Relaxed surfaces of PtNiIr (P-3m1)

Miller indices refer to the conventional cell with roughly a = 2.6 Å, c = 12.8 Å. A slab's termination, or an adsorbate's site, needn't be the most stable one. Unless it was free, the lattice is the bulk crystal's, which may come from another functional.

A (0001) slab (2 Ir, 2 Ni and 2 Pt atoms), relaxed in RPBE:
6
Lattice="2.7321 0 0 -1.3661 2.3661 0 0 0 24.9346" pbc="T T F"
Pt 0 1.577 7.172
Ni 0 0 9.306
Ir 1.366 0.789 11.347
Ir 0 1.577 13.588
Ni 0 0 15.628
Pt 1.366 0.789 17.763

A (0001) slab with H added as an adsorbate (1 H, 14 Ir, 14 Ni and 14 Pt atoms), relaxed in RPBE with the first 21 atoms held:
43
Lattice="-1.3661 7.0982 0 -6.8303 2.3661 0 0 0 24.9346" pbc="T T F"
Pt -2.732 1.577 5.922
Pt -6.83 3.943 5.922
Pt -4.098 3.943 5.922
Pt -1.366 3.943 5.922
Pt -5.464 6.31 5.922
Pt -2.732 6.31 5.922
Pt -6.83 8.676 5.922
Ni 0 0 8.056
Ni -4.098 2.366 8.056
Ni -1.366 2.366 8.056
Ni -5.464 4.732 8.056
Ni -2.732 4.732 8.056
Ni -6.83 7.098 8.056
Ni -4.098 7.098 8.056
Ir -1.366 0.789 10.097
Ir -5.464 3.155 10.097
Ir -2.732 3.155 10.097
Ir -6.83 5.521 10.097
Ir -4.098 5.521 10.097
Ir -1.366 5.521 10.097
Ir -5.464 7.887 10.097
Ir -2.732 1.577 12.34
Ir -6.83 3.947 12.337
Ir -4.096 3.942 12.337
Ir -1.366 3.943 12.348
Ir -5.464 6.309 12.34
Ir -2.732 6.31 12.34
Ir -6.833 8.674 12.337
Ni -4.093 2.368 14.376
Ni -1.366 2.368 14.389
Ni -5.469 4.735 14.376
Ni -2.73 4.731 14.389
Ni -6.832 7.097 14.389
Ni -4.098 7.098 14.373
Ni -1.366 7.093 14.376
Pt -1.367 0.774 16.515
Pt -5.464 3.155 16.508
Pt -4.111 5.529 16.515
Pt -5.451 7.894 16.515
Pt -2.762 3.139 16.564
Pt -6.801 5.503 16.564
Pt -1.365 5.555 16.564
H -1.366 3.943 17.478

A (0001) slab with H added as an adsorbate (1 H, 14 Ir, 14 Ni and 14 Pt atoms), relaxed in RPBE with the first 21 atoms held:
43
Lattice="-1.3661 7.0982 0 -6.8303 2.3661 0 0 0 24.9346" pbc="T T F"
Pt -2.732 1.577 5.922
Pt -6.83 3.943 5.922
Pt -4.098 3.943 5.922
Pt -1.366 3.943 5.922
Pt -5.464 6.31 5.922
Pt -2.732 6.31 5.922
Pt -6.83 8.676 5.922
Ni 0 0 8.056
Ni -4.098 2.366 8.056
Ni -1.366 2.366 8.056
Ni -5.464 4.732 8.056
Ni -2.732 4.732 8.056
Ni -6.83 7.098 8.056
Ni -4.098 7.098 8.056
Ir -1.366 0.789 10.097
Ir -5.464 3.155 10.097
Ir -2.732 3.155 10.097
Ir -6.83 5.521 10.097
Ir -4.098 5.521 10.097
Ir -1.366 5.521 10.097
Ir -5.464 7.887 10.097
Ir -2.73 1.577 12.339
Ir -6.83 3.944 12.345
Ir -4.099 3.941 12.339
Ir -1.367 3.946 12.339
Ir -5.464 6.31 12.33
Ir -2.732 6.31 12.345
Ir -6.83 8.675 12.345
Ni 0 0 14.396
Ni -4.102 2.366 14.378
Ni -1.364 2.363 14.378
Ni -5.465 4.731 14.376
Ni -2.73 4.736 14.378
Ni -6.831 7.099 14.376
Ni -4.097 7.098 14.376
Pt -2.732 3.155 16.514
Pt -6.831 5.535 16.512
Pt -4.111 5.513 16.512
Pt -5.452 7.88 16.512
Pt -1.393 0.804 16.569
Pt -5.438 3.171 16.569
Pt -1.366 5.49 16.569
H 0 0 17.487

A (0001) slab with H added as an adsorbate (1 H, 14 Ir, 14 Ni and 14 Pt atoms), relaxed in RPBE with the first 21 atoms held:
43
Lattice="-1.3661 7.0982 0 -6.8303 2.3661 0 0 0 24.9346" pbc="T T F"
Pt -2.732 1.577 5.922
Pt -6.83 3.943 5.922
Pt -4.098 3.943 5.922
Pt -1.366 3.943 5.922
Pt -5.464 6.31 5.922
Pt -2.732 6.31 5.922
Pt -6.83 8.676 5.922
Ni 0 0 8.056
Ni -4.098 2.366 8.056
Ni -1.366 2.366 8.056
Ni -5.464 4.732 8.056
Ni -2.732 4.732 8.056
Ni -6.83 7.098 8.056
Ni -4.098 7.098 8.056
Ir -1.366 0.789 10.097
Ir -5.464 3.155 10.097
Ir -2.732 3.155 10.097
Ir -6.83 5.521 10.097
Ir -4.098 5.521 10.097
Ir -1.366 5.521 10.097
Ir -5.464 7.887 10.097
Ir -2.725 1.574 12.328
Ir -6.828 3.943 12.349
Ir -4.099 3.942 12.349
Ir -1.366 3.943 12.337
Ir -5.464 6.317 12.328
Ir -2.739 6.305 12.328
Ir -6.831 8.677 12.349
Ni -6.813 2.377 14.39
Ni -4.116 2.375 14.39
Ni -1.374 2.367 14.376
Ni -5.463 4.712 14.39
Ni -2.728 4.739 14.376
Ni -6.827 7.091 14.376
Ni -4.098 7.098 14.374
Pt -1.371 0.787 16.508
Pt -2.727 3.156 16.509
Pt -6.834 5.524 16.509
Pt -4.097 5.526 16.508
Pt -1.367 5.516 16.509
Pt -5.46 7.884 16.508
Pt -5.464 3.155 16.641
H -5.464 3.155 18.207

A (0001) slab with O2H added as an adsorbate (1 H, 14 Ir, 14 Ni, 2 O and 14 Pt atoms), relaxed in RPBE with the first 21 atoms held:
45
Lattice="-1.3661 7.0982 0 -6.8303 2.3661 0 0 0 24.9346" pbc="T T F"
Pt -2.732 1.577 5.922
Pt -6.83 3.943 5.922
Pt -4.098 3.943 5.922
Pt -1.366 3.943 5.922
Pt -5.464 6.31 5.922
Pt -2.732 6.31 5.922
Pt -6.83 8.676 5.922
Ni 0 0 8.056
Ni -4.098 2.366 8.056
Ni -1.366 2.366 8.056
Ni -5.464 4.732 8.056
Ni -2.732 4.732 8.056
Ni -6.83 7.098 8.056
Ni -4.098 7.098 8.056
Ir -1.366 0.789 10.097
Ir -5.464 3.155 10.097
Ir -2.732 3.155 10.097
Ir -6.83 5.521 10.097
Ir -4.098 5.521 10.097
Ir -1.366 5.521 10.097
Ir -5.464 7.887 10.097
Ir -2.732 1.575 12.336
Ir -6.829 3.943 12.347
Ir -4.1 3.942 12.345
Ir -1.367 3.944 12.336
Ir -5.464 6.312 12.335
Ir -2.735 6.309 12.334
Ir -6.831 8.679 12.345
Ni -6.798 2.386 14.4
Ni -4.132 2.387 14.404
Ni -1.371 2.363 14.369
Ni -5.462 4.688 14.399
Ni -2.732 4.738 14.37
Ni -6.825 7.098 14.369
Ni -4.097 7.094 14.368
Pt -1.372 0.784 16.498
Pt -2.718 3.156 16.494
Pt -6.836 5.525 16.494
Pt -4.093 5.525 16.502
Pt -1.363 5.511 16.496
Pt -5.453 7.876 16.497
Pt -5.457 3.154 16.651
O -5.488 2.984 18.713
O -4.966 4.121 19.403
H -5.778 4.642 19.578
